Relaxed structures from a DFT study of Ni on B's site in BN (F-43m)

They can include metastable forms and reference structures, such as a clean host or a free molecule. Learned potentials proposed many of the starting structures, and made any amorphous part.

A periodic cell (B127N128Ni, charge -1, net moment 2 μB), relaxed in HSE06:
256
Lattice="-7.1926 7.1926 7.1926 7.1926 -7.1926 7.1926 7.1926 7.1926 -7.1926" pbc="T T T"
N 6.299 6.3 -4.5
B 3.602 3.603 -3.603
B 7.199 3.582 -3.583
B 5.4 5.401 -3.605
N 4.504 2.704 -2.704
N 8.092 2.686 -2.686
N 2.703 4.505 -2.704
N 6.296 4.496 -2.697
N 4.495 6.297 -2.697
B 3.606 1.806 -1.807
B 7.193 1.794 -1.794
B 10.789 1.794 -1.793
B 5.398 3.601 -1.801
B 8.991 3.592 -1.793
B 3.6 5.399 -1.801
B 7.193 5.395 -1.8
B 1.793 7.194 -1.794
B 5.394 7.194 -1.8
B 3.591 8.992 -1.793
B 1.793 10.79 -1.793
N 4.498 0.902 -0.901
N 8.09 0.897 -0.896
N 11.677 0.901 -0.896
N 2.727 2.728 -0.906
N 6.293 2.698 -0.899
N 9.883 2.7 -0.896
N 0.9 4.499 -0.901
N 4.503 4.504 -0.901
N 8.089 4.497 -0.898
N 2.697 6.295 -0.899
N 6.294 6.296 -0.9
N 0.896 8.091 -0.896
N 4.495 8.09 -0.898
N 2.698 9.885 -0.896
N 0.899 11.678 -0.896
B 7.191 0 0.001
B 10.788 0.003 -0.001
B 1.817 1.818 -0.03
B 5.393 1.798 -0.002
B 8.989 1.799 0.002
B 3.606 3.607 -0.006
B 7.191 3.597 0
B 1.797 5.394 -0.002
B 5.397 5.398 -0.002
B -0.001 7.193 0.001
B 3.596 7.192 0
B 1.798 8.99 0.002
B 0.002 10.79 -0.001
Ni -0.001 0 0.078
N 4.499 -0.904 0.902
N 8.09 -0.897 0.897
N 11.681 -0.893 0.896
N 2.702 0.893 0.896
N 6.292 0.897 0.897
N 9.883 0.904 0.902
N 0.892 2.703 0.896
N 4.496 2.697 0.896
N 8.088 2.699 0.9
N 2.696 4.497 0.896
N 6.292 4.496 0.898
N 0.896 6.294 0.897
N 4.495 6.293 0.898
N -0.899 8.092 0.898
N 2.698 8.089 0.9
N 0.902 9.885 0.902
N -0.894 11.683 0.896
B 7.194 -1.795 1.795
B 10.791 -1.792 1.792
B 1.832 -0.041 1.819
B 5.393 -0.003 1.798
B 8.989 0.003 1.798
B 12.551 0.041 1.819
B -0.042 1.833 1.819
B 3.592 1.792 1.792
B 7.189 1.795 1.795
B 10.771 1.814 1.808
B 1.79 3.593 1.792
B 5.391 3.592 1.794
B 8.981 3.604 1.802
B -0.004 5.395 1.798
B 3.591 5.392 1.794
B 7.188 5.396 1.8
B -1.797 7.195 1.795
B 1.794 7.19 1.795
B 5.395 7.19 1.8
B 0.001 8.991 1.798
B 3.603 8.983 1.802
B -1.793 10.793 1.792
B 1.813 10.772 1.808
B 0.04 12.553 1.819
N 4.508 -2.707 2.706
N 8.092 -2.689 2.689
N 11.692 -2.692 2.692
N 2.736 -0.91 2.735
N 6.294 -0.899 2.698
N 9.886 -0.896 2.697
N 0.892 0.893 2.692
N 4.497 0.896 2.697
N 8.089 0.899 2.698
N 11.647 0.91 2.735
N -0.911 2.737 2.734
N 2.691 2.692 2.692
N 6.291 2.689 2.689
N 9.875 2.707 2.706
N 0.894 4.498 2.697
N 4.488 4.489 2.689
N 8.086 4.497 2.697
N -0.901 6.296 2.698
N 2.687 6.292 2.689
N 6.29 6.291 2.696
N -2.69 8.093 2.689
N 0.898 8.09 2.698
N 4.496 8.087 2.697
N -0.897 9.887 2.697
N 2.705 9.876 2.706
N 0.909 11.648 2.735
B 3.603 -3.605 3.604
B 7.198 -3.586 3.587
B 1.809 -1.81 3.609
B 5.4 -1.801 3.602
B 8.992 -1.793 3.592
B -0.001 0 3.589
B 3.609 -0.007 3.609
B 7.191 0 3.597
B 10.774 0.007 3.609
B -1.811 1.81 3.609
B 1.79 1.791 3.588
B 5.391 1.793 3.592
B 8.983 1.801 3.602
B -0.008 3.611 3.609
B 3.588 3.589 3.59
B 7.185 3.586 3.587
B -1.802 5.401 3.602
B 1.792 5.392 3.592
B 5.384 5.386 3.588
B -3.588 7.199 3.587
B -0.001 7.193 3.597
B 3.585 7.186 3.587
B -1.794 8.993 3.592
B 1.8 8.984 3.602
N 4.498 -4.499 4.501
N 8.097 -4.464 4.466
N 2.704 -2.705 4.506
N 6.296 -2.695 4.496
N 0.901 -0.902 4.496
N 4.505 -0.9 4.506
N 8.09 -0.898 4.496
N -0.903 0.902 4.496
N 2.695 0.896 4.495
N 6.292 0.898 4.496
N 9.877 0.9 4.506
N -2.706 2.705 4.506
N 0.895 2.696 4.495
N 4.487 2.688 4.489
N 8.087 2.695 4.496
N -4.501 4.499 4.501
N -0.901 4.507 4.506
N 2.687 4.489 4.489
N 6.286 4.465 4.466
N -2.696 6.297 4.496
N 0.897 6.294 4.496
N 4.463 6.287 4.466
N -4.466 8.098 4.466
N -0.899 8.092 4.496
N 2.693 8.088 4.496
B 7.217 -5.376 5.379
B 5.398 -3.597 5.4
B 8.998 -3.586 5.386
B 3.6 -1.799 5.4
B 7.193 -1.798 5.395
B 1.796 -0.002 5.392
B 5.397 -0.001 5.399
B -0.003 1.797 5.392
B 3.59 1.793 5.392
B 7.189 1.798 5.395
B -1.8 3.601 5.4
B 1.792 3.591 5.392
B 5.385 3.586 5.386
B -3.599 5.399 5.4
B -0.003 5.399 5.399
B 3.585 5.386 5.386
B 7.166 5.376 5.379
B -5.377 7.218 5.379
B -1.8 7.195 5.395
B 1.797 7.191 5.395
B 5.374 7.168 5.379
N 6.17 6.172 6.169
N 6.291 -4.486 6.296
N 4.492 -2.692 6.297
N 2.695 -0.898 6.294
N 6.294 -0.898 6.296
N 0.896 0.897 6.293
N 4.494 0.898 6.294
N -0.899 2.696 6.294
N 2.687 2.688 6.292
N 6.29 2.693 6.291
N -2.693 4.493 6.297
N 0.897 4.495 6.294
N 4.464 4.465 6.287
N -4.487 6.292 6.296
N -0.9 6.296 6.296
N 2.692 6.291 6.291
B 5.354 -5.355 7.219
B 3.575 -3.577 7.2
B 7.188 -3.597 7.192
B 1.79 -1.792 7.195
B 5.392 -1.797 7.195
B -0.001 0 7.193
B 3.594 0.001 7.193
B -1.793 1.792 7.195
B 1.794 1.795 7.191
B 5.393 1.799 7.191
B -3.578 3.577 7.2
B 0 3.595 7.193
B 3.585 3.586 7.187
B -5.356 5.355 7.219
B -1.798 5.393 7.195
B 1.798 5.395 7.191
B 5.373 5.374 7.163
B -3.598 7.19 7.192
N 4.445 -4.446 8.098
N 2.68 -2.682 8.094
N 6.288 -2.692 8.095
N 0.894 -0.895 8.092
N 4.493 -0.896 8.092
N -0.897 0.895 8.092
N 2.696 0.9 8.091
N -2.683 2.682 8.094
N 0.898 2.697 8.091
N 4.494 2.696 8.089
N -4.448 4.446 8.098
N -0.897 4.494 8.092
N 2.695 4.496 8.089
N 6.116 -6.117 8.228
N -6.118 6.117 8.229
B 5.377 -3.579 9
B 3.588 -1.79 8.994
B 1.796 0.003 8.993
B 0.002 1.797 8.993
B 3.599 1.801 8.986
B -1.791 3.589 8.994
B 1.799 3.601 8.986
B -3.581 5.379 9
N 4.485 -2.684 9.898
N 2.695 -0.894 9.89
N 0.9 0.902 9.889
N -0.895 2.696 9.89
N 2.703 2.704 9.881
B 3.587 -3.588 10.797
B 1.791 -1.792 10.795
B -0.001 0 10.795
B -1.793 1.792 10.795
B 1.806 1.807 10.781
N 0.895 -0.896 11.687
N -0.898 0.897 11.687
N 1.02 1.021 13.361

A periodic cell (B127N128Ni, charge +1, net moment 2 μB), relaxed in DD-r2SCAN (22.4% exact exchange):
256
Lattice="-7.1836 7.1836 7.1836 7.1836 -7.1836 7.1836 7.1836 7.1836 -7.1836" pbc="T T T"
B 7.162 5.355 -5.355
B 5.344 7.191 -5.344
N 4.488 4.489 -4.489
N 8.085 4.476 -4.476
N 6.281 6.286 -4.483
N 4.461 8.085 -4.461
B 3.592 3.593 -3.592
B 7.177 3.581 -3.581
B 5.38 5.383 -3.582
B 3.576 7.183 -3.577
N 4.495 2.697 -2.697
N 8.08 2.692 -2.691
N 2.696 4.495 -2.696
N 6.285 4.489 -2.692
N 4.487 6.286 -2.69
N 2.686 8.081 -2.686
B 3.607 1.803 -1.803
B 7.182 1.793 -1.793
B 10.769 1.799 -1.799
B 1.803 3.607 -1.801
B 5.39 3.593 -1.793
B 8.976 3.591 -1.794
B 3.593 5.391 -1.793
B 7.182 5.387 -1.792
B 1.792 7.183 -1.792
B 5.386 7.183 -1.793
B 3.59 8.977 -1.793
N 1.041 1.01 -1.01
N 4.491 0.899 -0.899
N 8.081 0.898 -0.898
N 11.673 0.895 -0.895
N 2.722 2.722 -0.901
N 6.286 2.694 -0.897
N 9.876 2.695 -0.898
N 0.898 4.491 -0.898
N 4.497 4.497 -0.897
N 8.081 4.49 -0.898
N 2.693 6.286 -0.896
N 6.287 6.287 -0.897
N 0.896 8.081 -0.896
N 4.489 8.081 -0.897
N 2.694 9.875 -0.898
B 3.601 0.001 -0.001
B 7.183 0 0
B 10.767 -0.002 0.002
B 1.839 1.839 -0.007
B 5.39 1.797 0.001
B 8.976 1.796 0
B 0.001 3.599 0.002
B 3.606 3.607 0.001
B 7.183 3.592 0
B 1.796 5.391 0.001
B 5.391 5.391 0.001
B -0.001 7.184 0
B 3.591 7.183 0
B 1.796 8.976 0
N 4.49 -0.898 0.898
N 8.08 -0.897 0.897
N 11.669 -0.899 0.899
N 2.7 0.902 0.898
N 6.285 0.896 0.897
N 9.875 0.899 0.899
N 0.898 2.698 0.899
N 4.493 2.696 0.898
N 8.081 2.693 0.897
N -0.899 4.491 0.899
N 2.695 4.493 0.898
N 6.287 4.49 0.898
N 0.897 6.286 0.897
N 4.49 6.287 0.898
N -0.897 8.081 0.897
N 2.693 8.082 0.898
N 0.898 9.876 0.899
N 1.001 -1.001 1.001
N -1.01 1.01 1.041
B 3.604 -1.798 1.798
B 7.183 -1.793 1.794
B 10.767 -1.799 1.8
B 1.828 0.021 1.829
B 5.391 0.001 1.797
B 8.976 -0.001 1.797
B -0.008 1.839 1.84
B 3.6 1.803 1.8
B 7.184 1.792 1.793
B 10.76 1.801 1.804
B -1.801 3.607 1.804
B 1.799 3.6 1.8
B 5.39 3.591 1.793
B 8.977 3.593 1.794
B 0 5.391 1.797
B 3.59 5.39 1.794
B 7.184 5.387 1.793
B -1.793 7.183 1.793
B 1.793 7.184 1.794
B 5.387 7.184 1.794
B -0.001 8.976 1.797
B 3.592 8.978 1.794
B 1.798 10.763 1.798
N 4.491 -2.695 2.695
N 8.08 -2.689 2.69
N 2.707 -0.902 2.708
N 6.285 -0.897 2.694
N 9.874 -0.898 2.696
N 0.897 0.902 2.7
N 4.491 0.898 2.695
N 8.081 0.897 2.694
N -0.902 2.722 2.722
N 2.694 2.695 2.695
N 6.286 2.686 2.687
N 9.872 2.696 2.697
N -2.697 4.495 2.697
N 0.898 4.493 2.696
N 4.487 4.487 2.689
N 8.081 4.488 2.691
N -0.897 6.286 2.694
N 2.689 6.287 2.69
N 6.285 6.285 2.692
N -2.687 8.081 2.687
N 0.897 8.082 2.694
N 4.488 8.082 2.693
N -0.899 9.875 2.695
N 2.694 9.876 2.695
B 3.591 -3.592 3.592
B 7.182 -3.58 3.58
B 1.798 -1.798 3.604
B 5.389 -1.793 3.593
B 8.977 -1.793 3.591
B -0.001 0.001 3.602
B 3.602 0.007 3.603
B 7.183 0 3.592
B -1.804 1.803 3.608
B 1.8 1.803 3.601
B 5.39 1.793 3.591
B 8.976 1.793 3.593
B -3.593 3.593 3.592
B 0 3.607 3.607
B 3.59 3.592 3.591
B 7.184 3.577 3.577
B -1.794 5.391 3.593
B 1.793 5.39 3.591
B 5.382 5.38 3.577
B -3.578 7.183 3.577
B 0 7.183 3.592
B 3.58 7.185 3.58
B -1.794 8.977 3.591
B 1.793 8.978 3.593
N 4.489 -4.49 4.49
N 8.087 -4.47 4.47
N 2.694 -2.695 4.492
N 6.285 -2.692 4.489
N 0.898 -0.898 4.491
N 4.492 -0.897 4.492
N 8.08 -0.898 4.491
N -0.9 0.899 4.492
N 2.694 0.898 4.492
N 6.286 0.897 4.49
N -2.697 2.697 4.496
N 0.897 2.696 4.494
N 4.486 2.688 4.487
N 8.081 2.69 4.488
N -4.49 4.489 4.489
N -0.898 4.497 4.497
N 2.688 4.487 4.488
N 6.281 4.461 4.462
N -2.691 6.286 4.488
N 0.897 6.287 4.491
N 4.469 6.279 4.47
N -4.462 8.085 4.462
N -0.898 8.081 4.49
N 2.692 8.082 4.489
B 7.176 5.344 5.345
B -5.345 7.191 5.345
B 7.19 -5.353 5.353
B 5.384 -3.586 5.385
B 3.592 -1.793 5.39
B 7.183 -1.793 5.388
B 1.796 0.001 5.391
B 5.39 0.001 5.39
B 0 1.797 5.391
B 3.59 1.793 5.39
B 7.184 1.793 5.387
B -1.794 3.593 5.39
B 1.792 3.591 5.391
B 5.38 3.576 5.381
B 8.983 3.583 5.381
B -3.583 5.383 5.381
B 0 5.391 5.392
B 3.576 5.38 5.383
B -1.793 7.183 5.387
B 1.793 7.184 5.388
B 5.352 7.177 5.353
N 6.173 6.142 6.174
N 6.288 -4.49 6.289
N 4.488 -2.692 6.285
N 2.693 -0.897 6.286
N 6.285 -0.898 6.286
N 0.896 0.896 6.286
N 4.489 0.897 6.286
N -0.898 2.694 6.286
N 2.686 2.686 6.287
N 6.284 2.692 6.285
N -2.692 4.489 6.286
N 0.897 4.49 6.287
N 4.461 4.461 6.282
N 8.081 4.483 6.282
N -4.484 6.286 6.282
N -0.898 6.287 6.287
N 2.692 6.285 6.285
Ni 7.165 -7.166 7.166
B 5.352 -5.353 7.19
B 3.58 -3.58 7.183
B 1.793 -1.793 7.184
B 5.387 -1.793 7.184
B -0.001 0 7.184
B 3.591 0 7.184
B -1.794 1.793 7.183
B 1.792 1.792 7.184
B 5.386 1.793 7.184
B -3.581 3.581 7.177
B 0 3.592 7.184
B 3.576 3.577 7.184
B 7.182 3.582 7.183
B 5.344 5.344 7.177
B -5.355 5.355 7.163
B -1.793 5.387 7.183
B 1.792 5.387 7.185
N 4.469 -4.47 8.088
N 2.689 -2.689 8.081
N 0.897 -0.897 8.081
N 4.49 -0.898 8.08
N -0.898 0.898 8.082
N 2.693 0.897 8.081
N -2.692 2.692 8.081
N 0.896 2.693 8.082
N 4.487 2.69 8.082
N -4.477 4.476 8.086
N -0.899 4.49 8.081
N 2.69 4.488 8.082
N 6.281 4.483 8.082
B 3.59 -1.793 8.978
B 1.796 -0.001 8.977
B -0.001 1.796 8.977
B 3.593 1.793 8.977
B -1.794 3.591 8.977
B 1.793 3.593 8.977
B 5.38 3.583 8.984
N 2.695 -0.898 9.874
N 0.898 0.899 9.876
N -0.899 2.695 9.876
N 2.696 2.696 9.873
B 1.799 -1.799 10.768
B 0.001 -0.002 10.768
B -1.799 1.799 10.77
B 1.803 1.801 10.761
N 0.898 -0.899 11.669
N -0.896 0.895 11.674

A periodic cell (B127N128Ni, net moment 3 μB), relaxed in DD-r2SCAN (22.4% exact exchange):
256
Lattice="-7.1836 7.1836 7.1836 7.1836 -7.1836 7.1836 7.1836 7.1836 -7.1836" pbc="T T T"
B 7.201 5.354 -5.354
B 5.354 7.201 -5.354
N 4.491 4.492 -4.492
N 8.087 4.461 -4.461
N 6.287 6.287 -4.486
N 4.46 8.087 -4.461
B 3.595 3.596 -3.596
B 7.186 3.579 -3.579
B 5.388 5.389 -3.59
B 3.579 7.187 -3.579
N 4.497 2.699 -2.699
N 8.081 2.686 -2.686
N 2.698 4.497 -2.699
N 6.287 4.489 -2.692
N 4.489 6.288 -2.692
N 2.685 8.082 -2.686
B 3.605 1.804 -1.804
B 7.184 1.793 -1.792
B 10.773 1.795 -1.795
B 1.804 3.606 -1.804
B 5.391 3.595 -1.796
B 8.979 3.589 -1.791
B 3.595 5.392 -1.796
B 7.184 5.388 -1.794
B 1.792 7.184 -1.792
B 5.387 7.184 -1.794
B 3.588 8.98 -1.791
B 1.795 10.774 -1.795
N 1.024 1.024 -1.024
N 4.492 0.9 -0.9
N 8.081 0.896 -0.896
N 11.669 0.896 -0.896
N 2.722 2.723 -0.903
N 6.286 2.694 -0.897
N 9.875 2.694 -0.896
N 0.899 4.492 -0.9
N 4.497 4.498 -0.898
N 8.081 4.49 -0.897
N 2.693 6.287 -0.897
N 6.287 6.287 -0.897
N 0.896 8.081 -0.896
N 4.489 8.081 -0.897
N 2.694 9.875 -0.896
N 0.896 11.67 -0.896
Ni -0.001 0 0
B 3.594 0 0
B 7.183 0 0
B 10.772 0 0
B 1.829 1.829 -0.017
B 5.388 1.796 -0.001
B 8.978 1.796 0.001
B -0.001 3.595 0
B 3.604 3.604 -0.003
B 7.183 3.592 0
B 1.795 5.389 -0.001
B 5.391 5.391 -0.001
B -0.001 7.184 0
B 3.591 7.184 0
B 1.796 8.978 0.001
B -0.001 10.772 0
N 4.492 -0.9 0.9
N 8.081 -0.896 0.897
N 11.669 -0.896 0.897
N 2.697 0.896 0.897
N 6.285 0.896 0.897
N 9.874 0.9 0.9
N 0.896 2.698 0.897
N 4.491 2.694 0.896
N 8.08 2.694 0.898
N -0.9 4.492 0.9
N 2.694 4.492 0.896
N 6.286 4.49 0.897
N 0.896 6.286 0.897
N 4.489 6.286 0.897
N -0.897 8.081 0.897
N 2.693 8.081 0.898
N 0.899 9.875 0.9
N -0.897 11.67 0.897
N 1.024 -1.024 1.024
N -1.025 1.024 1.024
B 3.605 -1.804 1.804
B 7.184 -1.793 1.793
B 10.773 -1.795 1.795
B 1.829 -0.017 1.83
B 5.388 -0.001 1.796
B 8.978 0.001 1.796
B -0.018 1.829 1.83
B 3.593 1.795 1.795
B 7.182 1.793 1.793
B 10.761 1.804 1.804
B -1.805 3.606 1.804
B 1.795 3.594 1.795
B 5.387 3.589 1.792
B 8.975 3.595 1.796
B -0.001 5.389 1.796
B 3.588 5.388 1.792
B 7.182 5.388 1.795
B -1.793 7.184 1.793
B 1.792 7.183 1.793
B 5.387 7.183 1.795
B 0 8.978 1.796
B 3.595 8.975 1.796
B -1.796 10.774 1.795
B 1.804 10.761 1.804
N 4.497 -2.699 2.699
N 8.081 -2.686 2.686
N 2.722 -0.904 2.723
N 6.286 -0.898 2.694
N 9.875 -0.896 2.695
N 0.896 0.896 2.698
N 4.491 0.896 2.695
N 8.08 0.898 2.694
N -0.904 2.723 2.723
N 2.691 2.692 2.692
N 6.285 2.686 2.686
N 9.869 2.699 2.699
N -2.699 4.497 2.699
N 0.896 4.492 2.695
N 4.484 4.485 2.686
N 8.079 4.489 2.692
N -0.898 6.287 2.694
N 2.685 6.285 2.686
N 6.283 6.284 2.692
N -2.687 8.082 2.686
N 0.897 8.081 2.694
N 4.489 8.08 2.692
N -0.897 9.875 2.695
N 2.698 9.87 2.699
B 3.595 -3.596 3.596
B 7.186 -3.579 3.579
B 1.804 -1.804 3.606
B 5.391 -1.796 3.595
B 8.979 -1.792 3.589
B -0.001 0 3.595
B 3.604 -0.003 3.605
B 7.183 0 3.592
B -1.805 1.804 3.606
B 1.795 1.795 3.594
B 5.387 1.792 3.589
B 8.975 1.796 3.595
B -3.596 3.596 3.596
B -0.004 3.604 3.605
B 3.587 3.588 3.588
B 7.18 3.579 3.579
B -1.797 5.392 3.595
B 1.791 5.388 3.589
B 5.379 5.379 3.578
B -3.58 7.187 3.579
B -0.001 7.184 3.592
B 3.579 7.181 3.579
B -1.792 8.98 3.589
B 1.795 8.975 3.595
N 4.491 -4.492 4.492
N 8.087 -4.461 4.461
N 2.698 -2.699 4.498
N 6.287 -2.692 4.489
N 0.899 -0.9 4.492
N 4.497 -0.898 4.498
N 8.081 -0.897 4.49
N -0.9 0.9 4.492
N 2.694 0.896 4.492
N 6.286 0.897 4.49
N -2.699 2.699 4.498
N 0.896 2.694 4.492
N 4.484 2.686 4.485
N 8.079 2.692 4.489
N -4.493 4.492 4.492
N -0.899 4.498 4.498
N 2.686 4.485 4.485
N 6.279 4.461 4.461
N -2.692 6.288 4.489
N 0.897 6.286 4.49
N 4.46 6.28 4.461
N -4.462 8.087 4.461
N -0.898 8.081 4.49
N 2.691 8.08 4.489
B 7.2 -5.354 5.355
B 5.388 -3.59 5.389
B 3.595 -1.796 5.392
B 7.184 -1.795 5.388
B 1.795 -0.001 5.389
B 5.391 -0.001 5.391
B -0.001 1.796 5.389
B 3.588 1.792 5.388
B 7.182 1.795 5.388
B -1.797 3.595 5.392
B 1.791 3.589 5.388
B 5.379 3.578 5.38
B -3.591 5.389 5.389
B -0.001 5.391 5.391
B 3.577 5.379 5.38
B 7.166 5.354 5.355
B -5.355 7.201 5.355
B -1.795 7.184 5.388
B 1.794 7.183 5.388
B 5.354 7.166 5.355
N 6.159 6.16 6.16
N 6.287 -4.486 6.287
N 4.489 -2.692 6.288
N 2.693 -0.898 6.287
N 6.287 -0.898 6.288
N 0.896 0.896 6.286
N 4.489 0.897 6.286
N -0.898 2.694 6.287
N 2.685 2.686 6.286
N 6.283 2.691 6.284
N -2.692 4.489 6.288
N 0.897 4.49 6.286
N 4.46 4.461 6.28
N -4.487 6.287 6.287
N -0.898 6.287 6.288
N 2.691 6.284 6.284
B 5.354 -5.354 7.201
B 3.579 -3.579 7.187
B 1.792 -1.793 7.185
B 5.387 -1.795 7.185
B -0.001 0 7.184
B 3.591 0 7.184
B -1.793 1.793 7.185
B 1.792 1.793 7.183
B 5.387 1.795 7.183
B -3.58 3.579 7.187
B -0.001 3.592 7.184
B 3.579 3.579 7.181
B -5.355 5.354 7.201
B -1.795 5.388 7.185
B 1.794 5.388 7.183
B 5.354 5.354 7.166
N 4.46 -4.461 8.088
N 2.685 -2.686 8.082
N 0.896 -0.896 8.082
N 4.489 -0.897 8.081
N -0.897 0.896 8.082
N 2.693 0.898 8.081
N -2.687 2.686 8.082
N 0.897 2.694 8.081
N 4.489 2.692 8.08
N -4.462 4.461 8.088
N -0.898 4.49 8.081
N 2.691 4.489 8.08
B 3.588 -1.792 8.98
B 1.795 0.001 8.979
B 0 1.796 8.979
B 3.595 1.796 8.976
B -1.792 3.589 8.98
B 1.796 3.595 8.976
N 2.694 -0.896 9.876
N 0.899 0.9 9.875
N -0.897 2.694 9.876
N 2.698 2.699 9.87
B 1.795 -1.795 10.774
B -0.001 0 10.773
B -1.796 1.795 10.774
B 1.804 1.804 10.762
N 0.896 -0.896 11.67
N -0.897 0.896 11.67
